Relaxed crystal structures

LiCuGa2Te4 (I-4), relaxed in r2SCAN+rVV10:
{"group": "I-4", "cell": {"a": 6.113, "c": 11.971}, "sites": [["Li", "2a", 0, 0, 0], ["Cu", "2c", 0, 0.5, 0.25], ["Ga", "2b", 0, 0, 0.5], ["Ga", "2d", 0, 0.5, 0.75], ["Te", "8g", 0.2421, 0.2506, 0.3718]]}

CdGa4As4S (Cm), relaxed in r2SCAN+rVV10:
{"group": "Cm", "cell": {"a": 13.319, "b": 3.996, "c": 9.861, "beta": 119.02}, "sites": [["Cd", "2a", 0, 0, 0], ["Ga", "2a", 0.1952, 0, 0.7931], ["Ga", "2a", 0.4017, 0, 0.5904], ["Ga", "2a", 0.6043, 0, 0.4044], ["Ga", "2a", 0.8009, 0, 0.1959], ["S", "2a", 0.616, 0, 0.1737], ["As", "2a", 0.7884, 0, 0.9437], ["As", "2a", -0.0028, 0, 0.7353], ["As", "2a", 0.204, 0, 0.5486], ["As", "2a", 0.4011, 0, 0.3408]]}

CuHg2GaSe4 (I-42m), relaxed in r2SCAN+rVV10:
{"group": "I-42m", "cell": {"a": 5.789, "c": 11.952}, "sites": [["Cu", "2a", 0, 0, 0], ["Hg", "4d", 0, 0.5, 0.25], ["Ga", "2b", 0, 0, 0.5], ["Se", "8i", 0.2486, 0.2486, 0.1085]]}

CuHg2GaSe4 (I-4), relaxed in r2SCAN+rVV10:
{"group": "I-4", "cell": {"a": 5.9, "c": 11.473}, "sites": [["Cu", "2a", 0, 0, 0], ["Hg", "2b", 0, 0, 0.5], ["Hg", "2c", 0, 0.5, 0.25], ["Ga", "2d", 0, 0.5, 0.75], ["Se", "8g", 0.2487, 0.2115, 0.1232]]}
